Relaxed structures from a DFT study of an N vacancy near the interface of SiO2 on Si3N4

They can include metastable forms and reference structures, such as a clean host or a free molecule. Learned potentials proposed many of the starting structures, and made any amorphous part.

A periodic cell (H22N161O150Si194, net moment 1 μB), relaxed in HSE06:
527
Lattice="11.3 11.3 0 -11.3 11.3 0 0.0291 0.0511 25.4063" pbc="T T T"
O -4.998 10.145 0.137
O 6.303 10.152 0.14
Si -4.431 8.627 0.245
Si 6.87 8.632 0.236
Si -8.082 9.718 0.301
Si 3.217 9.737 0.31
O -0.799 10.591 0.328
O 10.499 10.592 0.332
O -2.301 5.918 0.363
N 1.791 6.477 0.352
N -0.581 7.875 0.439
O -2.293 17.198 0.363
N 1.794 17.772 0.352
N -0.583 19.171 0.436
Si -1.669 2.26 0.704
Si -1.663 13.549 0.695
O 4.996 5.927 0.792
N -7.106 8.363 0.818
N 4.196 8.375 0.803
O 5.007 17.216 0.794
O -0.217 2.952 0.949
N 1.68 9.272 0.883
O -0.212 14.245 0.945
N 1.678 20.565 0.874
Si 1.155 2.031 1.061
N -7.524 11.139 1.08
N 3.783 11.15 1.095
Si 1.16 13.326 1.072
Si -5.175 16.101 1.082
Si 6.139 16.093 1.089
N -2.997 3.104 1.315
Si 3.479 3.84 1.329
Si -5.792 10.913 1.28
Si 5.514 10.913 1.29
N -2.996 14.395 1.288
Si 3.487 15.135 1.336
Si -1.293 6.623 1.412
Si -1.287 17.915 1.405
N -5.033 12.341 1.616
N 6.277 12.336 1.638
O 2.56 13.85 1.694
O -8.744 13.851 1.681
N -6.212 14.819 1.726
N 5.097 14.812 1.733
N -4.672 7.967 1.83
N 6.631 7.967 1.817
N -2.035 12.173 1.832
N 9.268 12.178 1.834
Si -0.677 11.131 1.887
Si 10.625 11.135 1.888
N -0.101 5.513 2.009
Si 1.52 6.138 1.972
N -0.092 16.81 2.002
Si 1.528 17.437 1.973
Si -3.525 12.899 2.073
Si 7.782 12.902 2.095
N 0.685 0.886 2.213
N 0.68 12.185 2.221
N 2.714 4.971 2.339
N 2.721 16.27 2.341
N -4.186 5.285 2.439
Si -6.266 8.421 2.376
Si 5.035 8.415 2.363
N -4.183 16.583 2.42
Si 1.304 9.197 2.577
Si 1.308 20.497 2.572
Si -5.78 13.46 2.72
Si 5.524 13.456 2.735
Si -3.264 3.899 2.826
N -6.095 10.061 2.797
N 5.205 10.051 2.802
Si -3.26 15.194 2.797
N -2.152 7.116 2.898
H -1.028 9.058 2.944
N -0.316 9.775 2.855
Si -7.545 11.023 2.879
Si 3.759 11.019 2.888
Si -3.899 18.223 2.935
N -2.145 18.413 2.884
H -1.023 20.359 2.937
N -0.312 21.077 2.856
Si -3.907 6.927 2.955
N 1.47 7.547 3.079
N 1.477 18.848 3.079
H 3.629 6.864 3.432
N -4.223 13.85 3.407
N 7.078 13.848 3.431
Si -0.321 4.623 3.465
N -8.914 10.185 3.511
N 2.383 10.186 3.512
Si -0.316 15.915 3.452
H 3.621 18.195 3.468
N -6.991 12.568 3.628
N 4.309 12.564 3.637
N 0.875 3.427 3.739
N -6.898 7.492 3.688
N 4.402 7.468 3.659
N 0.879 14.725 3.74
N -1.803 15.138 3.729
Si 0.715 1.696 3.824
N -1.806 3.851 3.761
Si 2.378 4.239 3.845
Si 0.708 12.995 3.83
Si 2.382 15.54 3.849
H -1.553 1.91 4.112
H -1.569 13.178 4.088
N -0.83 1.289 4.44
N -0.837 12.584 4.443
Si -1.65 6.722 4.531
Si -1.636 18.018 4.513
N -0.145 6 4.649
N -4.481 7.385 4.578
N 6.823 7.368 4.554
N -0.134 17.295 4.636
N 2.407 5.663 4.73
Si 1.34 6.918 4.723
N 2.417 16.967 4.731
Si 1.346 18.219 4.723
N -9.336 12.442 4.897
N 1.959 12.442 4.902
N 3.428 3.522 4.988
N 3.431 14.825 4.993
N -2.871 5.561 5.109
Si 5.238 7.186 5.127
Si -9.406 10.719 5.098
Si 1.888 10.717 5.096
Si -7.773 13.16 5.101
Si 3.522 13.162 5.101
N -2.851 16.85 5.08
Si -6.062 7.208 5.158
H -3.883 13.761 5.195
H 7.447 13.757 5.216
Si -2.267 15.318 5.446
Si -2.264 4.04 5.482
N 0.318 10.412 5.664
N 0.327 21.724 5.674
N -2.045 7.784 5.838
Si -1.026 11.609 5.771
Si 10.289 11.623 5.775
N -2.036 19.078 5.82
Si -3.522 6.855 5.917
Si -3.51 18.136 5.885
Si 3.302 4.983 5.956
N 4.862 5.656 6.005
N -3.239 14.013 5.953
N 8.086 14.016 5.977
Si 3.31 16.289 5.958
N 4.868 16.965 6.016
N 1.857 7.696 6.206
N -8.237 10.144 6.247
N 3.071 10.139 6.228
N 1.858 18.995 6.212
N -2.393 10.687 6.265
N 8.93 10.69 6.258
H -0.49 5.064 6.426
H -5.756 10.664 6.437
H 5.555 10.668 6.407
H -0.462 16.312 6.363
N 5.064 8.269 6.501
N -6.243 8.274 6.553
N -1.156 4.356 6.708
N -7.126 12.832 6.681
N 4.18 12.833 6.675
N -1.135 15.611 6.65
Si -7.95 8.523 6.799
Si 3.36 8.517 6.775
Si -2.023 9.09 6.88
Si -1.998 20.387 6.864
Si -7.029 11.132 6.978
Si 4.281 11.129 6.951
N -0.57 0.868 7.314
N -0.58 12.15 7.308
N 2.284 5.166 7.37
N -4.301 6.56 7.393
Si 0.341 10.636 7.369
N 2.285 16.47 7.369
Si -5.512 16.563 7.415
Si 5.793 16.576 7.428
N -4.294 17.835 7.351
Si 0.352 21.953 7.38
Si -3.834 13.789 7.543
Si 7.476 13.797 7.56
N -5.241 14.838 7.64
N 6.067 14.848 7.644
Si 1.839 6.791 7.735
N -3.617 9.167 7.73
N 7.703 9.161 7.7
Si -3.329 10.9 7.744
Si 7.99 10.897 7.73
Si 1.832 18.091 7.741
Si -4.98 8.139 7.848
Si 6.343 8.121 7.765
N -0.563 9.282 7.932
N -4.511 12.174 7.915
N 6.805 12.173 7.9
N -0.541 20.589 7.938
N 1.626 11.51 8.113
Si -6.628 13.845 8.086
Si 4.68 13.85 8.072
N -9.678 11.525 8.15
Si -1.047 15.096 8.238
N 0.579 3.177 8.3
Si -1.053 3.819 8.291
N 3.182 7.688 8.306
N 0.588 14.459 8.258
N 3.166 18.991 8.328
Si 0.521 1.51 8.42
Si 0.529 12.795 8.393
N -2.379 2.732 8.542
N -2.375 14.018 8.499
Si 1.964 4.075 8.641
Si 1.96 15.363 8.624
N 4.215 10.841 8.675
N -7.095 10.853 8.706
N 4.898 5.524 8.836
N 4.908 16.846 8.847
N 0.587 6.944 8.929
N -8.04 14.381 8.879
N 3.272 14.39 8.872
N 0.583 18.255 8.935
N -2.431 11.168 9.183
N 8.885 11.166 9.175
Si -5.642 11.677 9.237
Si 5.665 11.671 9.205
Si 0.217 8.593 9.272
Si 0.237 19.909 9.29
Si 4.316 7.013 9.414
N 5.67 8.094 9.352
Si -8.716 10.984 9.439
Si 2.588 10.957 9.395
Si 4.301 18.317 9.441
N -5.682 8.151 9.463
N -1.06 4.872 9.647
Si -1.893 12.762 9.573
Si 9.396 12.763 9.604
N -1.076 16.159 9.583
H -6.022 16.266 9.591
H 5.281 16.286 9.604
N -6.209 13.165 9.71
N 5.1 13.156 9.689
N 1.669 9.539 9.81
N -0.214 12.568 9.949
N 1.685 20.856 9.86
N -0.223 1.277 9.982
H -1.923 16.133 10.129
H -1.886 4.823 10.224
N 1.749 4.862 10.172
Si 0.281 5.757 10.227
N 6.483 10.632 10.241
N 1.711 16.137 10.152
Si 0.248 17.045 10.195
N -4.833 10.657 10.297
Si -7.74 13.607 10.421
Si 3.569 13.586 10.4
N 2.391 12.298 10.623
Si 5.909 9.091 10.686
Si 8.057 11.149 10.661
Si -3.246 11.189 10.678
N -8.903 12.305 10.677
Si -5.426 9.145 10.842
N -0.407 8.668 10.872
N -0.398 19.984 10.884
N 3.897 6.548 11.034
N 8.422 12.838 11
N -2.844 12.882 10.98
N 3.872 17.788 11.035
H -2.499 18.341 11.036
H -2.477 6.991 11.095
Si 0.659 12.168 11.343
Si 2.927 16.318 11.342
Si 0.628 0.852 11.381
Si 2.979 5.066 11.353
Si 1.165 9.209 11.41
Si 1.172 20.509 11.457
N 4.427 9.221 11.56
N -7.614 14.798 11.705
N 3.64 14.755 11.705
Si -1.303 7.527 11.796
N -0.13 17.554 11.832
Si -1.325 18.839 11.765
N -0.064 6.28 11.872
O 6.986 8.681 11.857
O -4.243 8.76 11.921
N -6.82 9.174 11.915
N 0.993 10.676 12.205
N 8.633 10.695 12.23
N -2.587 10.767 12.232
Si -7.534 7.639 12.314
Si 3.801 7.772 12.271
N -10.351 10.671 12.273
N 2.065 8.09 12.402
Si 4.426 10.717 12.437
N 2.039 19.31 12.383
Si 9.02 12.403 12.524
Si -2.195 12.475 12.491
N -0.57 1.54 12.617
N -0.482 12.883 12.58
O 2.31 5.472 12.793
O 2.229 16.708 12.769
Si 1.155 17.914 12.925
Si 1.23 6.667 12.954
Si 7.333 9.865 12.96
Si -3.858 9.957 12.998
N 6.008 10.979 13.019
N -5.209 11.092 13.026
O 5.532 15.991 12.999
O -5.837 16.191 12.968
N -1.687 8.136 13.346
Si -6.681 10.257 13.307
Si 4.446 14.785 13.277
Si -6.787 14.882 13.266
N -1.683 19.467 13.319
O -8.029 11.139 13.506
H -1.149 20.312 13.49
H -1.06 8.882 13.631
O 5.311 13.466 13.599
O -5.826 13.635 13.586
N 4.763 7.37 13.739
O 3.362 10.488 13.671
Si 1.745 10.675 13.721
O 7.948 12.84 13.701
O -3.236 12.963 13.666
N -6.659 7.055 13.758
Si -9.587 10.75 13.79
Si -5.331 5.941 13.937
Si 5.966 6.097 13.928
O -3.882 6.737 13.905
Si -4.776 12.482 13.943
O -3.814 18.032 13.89
Si 6.405 12.351 13.965
Si 0.078 1.855 14.142
Si 0.201 13.124 14.106
O 1.127 3.077 14.205
O 1.489 12.155 14.248
O 0.872 14.552 14.432
O 0.974 6.952 14.542
Si -2.917 7.932 14.518
O 0.849 18.187 14.505
Si -2.887 19.241 14.511
O 3.559 3.713 14.611
N -3.74 9.447 14.639
N 7.474 9.385 14.607
O -10.373 11.86 14.622
O 3.454 14.947 14.596
O 1.068 9.591 14.702
O 1.545 20.724 14.66
N -6.449 9.561 14.889
O -1.091 2.106 15.204
Si -6.782 7.934 15.245
O -0.915 12.736 15.194
Si 4.679 8.281 15.252
O -5.192 16.563 15.32
Si 2.204 3.288 15.414
Si 1.524 8.212 15.426
O 6.154 16.456 15.352
O 6.211 11.706 15.451
O -4.904 11.855 15.451
Si 2.113 14.66 15.497
Si 1.538 19.327 15.45
O 3.118 8.24 15.646
Si 6.173 10.06 15.65
Si -5.013 10.215 15.616
O 3.055 18.945 15.842
O -2.222 7.768 15.967
O -2.205 19.118 15.967
O -5.669 7.412 16.332
O -8.908 13.185 16.251
O 1.511 4.376 16.446
O 5.547 7.445 16.394
O 2.231 13.273 16.386
O 1.588 15.836 16.525
Si -4.987 5.978 16.73
Si -1.054 13.149 16.743
Si -5.029 17.329 16.728
Si -1.084 1.984 16.807
O -0.804 5.817 16.822
O 0.923 8.232 16.915
O -0.761 14.701 16.943
O -0.81 17.191 16.887
O 0.811 19.566 16.862
Si -2.019 6.792 17.235
O -5.141 9.991 17.228
O -2.562 12.846 17.162
O 8.732 12.845 17.195
O 0.073 0.981 17.297
O -3.488 6.092 17.335
O 6.197 9.971 17.299
Si 0.146 15.969 17.31
O -3.52 17.457 17.322
Si -2.046 18.153 17.252
Si 0.193 4.678 17.386
Si -9.621 12.21 17.384
O -0.749 3.385 17.493
O -9.34 10.592 17.48
O 1.933 10.632 17.538
Si 1.646 12.257 17.546
O 0.041 12.342 17.601
O -5.846 16.438 17.756
O 5.467 16.445 17.783
Si 1.241 9.268 18.133
Si 1.213 20.566 18.084
O -6.609 14.098 18.383
O 4.71 14.092 18.409
Si -3.329 13.099 18.547
Si -5.463 10.78 18.612
Si 7.978 13.104 18.589
O -4.019 14.564 18.573
O 7.292 14.572 18.622
O -1.658 7.499 18.66
O -0.208 9.666 18.739
Si 5.863 10.775 18.662
O -4.463 12.011 18.721
O -9.031 12.88 18.738
Si -5.494 15.219 18.734
O -1.699 18.864 18.678
O -0.204 21.009 18.734
O -6.917 11.469 18.759
O 4.404 11.461 18.803
O 6.837 12.027 18.776
Si 5.814 15.224 18.767
O 0.576 5.08 18.889
O 2.311 12.876 18.874
O 0.364 16.067 18.892
Si -7.467 12.948 19.135
O 2.128 8.439 19.23
Si 3.888 12.945 19.202
O 2.102 19.707 19.16
Si -1.33 8.826 19.549
Si -1.327 20.183 19.559
O -2.26 12.827 19.719
O 9.063 12.813 19.74
O -2.742 9.569 19.771
O 8.576 9.642 19.811
O -5.265 9.835 19.919
O 6.05 9.853 19.988
O 3.852 6.571 20.217
O -5.543 15.926 20.179
O 5.741 15.931 20.209
O 3.816 17.847 20.197
Si 2.468 18.736 20.425
Si 0.744 4.974 20.489
Si 2.524 7.477 20.491
Si 0.688 16.177 20.461
O 1.852 3.821 20.719
O -7.373 13.412 20.677
O 4.006 13.437 20.734
O 1.856 15.094 20.731
O 1.25 17.688 20.733
Si -3.935 9.836 20.849
O 1.323 6.446 20.901
Si 7.387 9.866 20.902
Si 4.855 5.616 21.082
O -0.711 8.726 21.058
Si 4.824 16.925 21.091
O -0.686 20.067 21.057
Si -2.336 12.279 21.24
O -0.635 4.555 21.289
Si 8.98 12.306 21.273
O -0.655 15.805 21.332
Si 3.141 3.25 21.509
O -3.64 11.318 21.485
O 7.68 11.344 21.55
Si 3.15 14.55 21.534
O -1.068 11.343 21.588
O 10.255 11.383 21.633
O 2.89 8.444 21.747
O 2.803 19.685 21.705
O 4.006 4.546 21.96
O 5.809 6.54 21.975
O -5.533 6.563 21.978
O -4.038 8.712 22.009
O 7.3 8.712 22.035
O 3.979 15.867 21.988
O -2.332 2.426 22.054
Si -0.469 9.945 22.131
O -2.34 13.672 22.066
Si -0.453 21.272 22.148
O 1.11 10.248 22.352
O -10.173 10.26 22.379
Si -1.248 3.568 22.464
Si -1.265 14.816 22.494
O -8.635 13.772 22.816
O 2.661 13.758 22.827
Si -4.5 7.407 22.875
Si 6.825 7.399 22.88
O -0.009 2.695 22.998
Si 2.182 9.208 22.971
O -0.018 13.959 23.034
Si 2.172 20.471 22.958
O -3.227 6.478 23.27
O -3.206 17.77 23.283
O -1.171 9.466 23.501
O -1.164 20.771 23.504
Si 1.412 2.95 23.681
O -1.955 4.35 23.696
O 1.454 4.628 23.749
Si 1.409 14.233 23.697
O -1.984 15.6 23.715
O 1.27 8.154 23.803
O 1.451 15.911 23.763
O 1.252 19.429 23.795
O 3.674 6.549 24.012
O 3.674 17.843 24.021
O -8.081 9.782 24.052
O 3.206 9.844 24.066
Si -2.969 5.369 24.436
N -5.189 7.785 24.398
N 6.116 7.785 24.391
Si -2.973 16.651 24.444
Si 2.538 5.511 24.587
Si 2.539 16.799 24.592
H -1.755 13.108 24.734
H 9.529 13.138 24.736
O 1.504 1.898 24.909
O 1.519 13.181 24.925
O -4.37 4.757 25.025
O -4.386 16.062 25.022
Si -6.592 7.16 25.143
Si 4.708 7.169 25.133
Si -1.341 9.273 25.091
Si -1.34 20.574 25.092
O 3.349 4.242 25.189
O 3.355 15.535 25.195
O 8.441 8.892 25.349
Si 1.074 7.997 25.392
O -2.859 8.89 25.357
Si 1.07 19.287 25.388
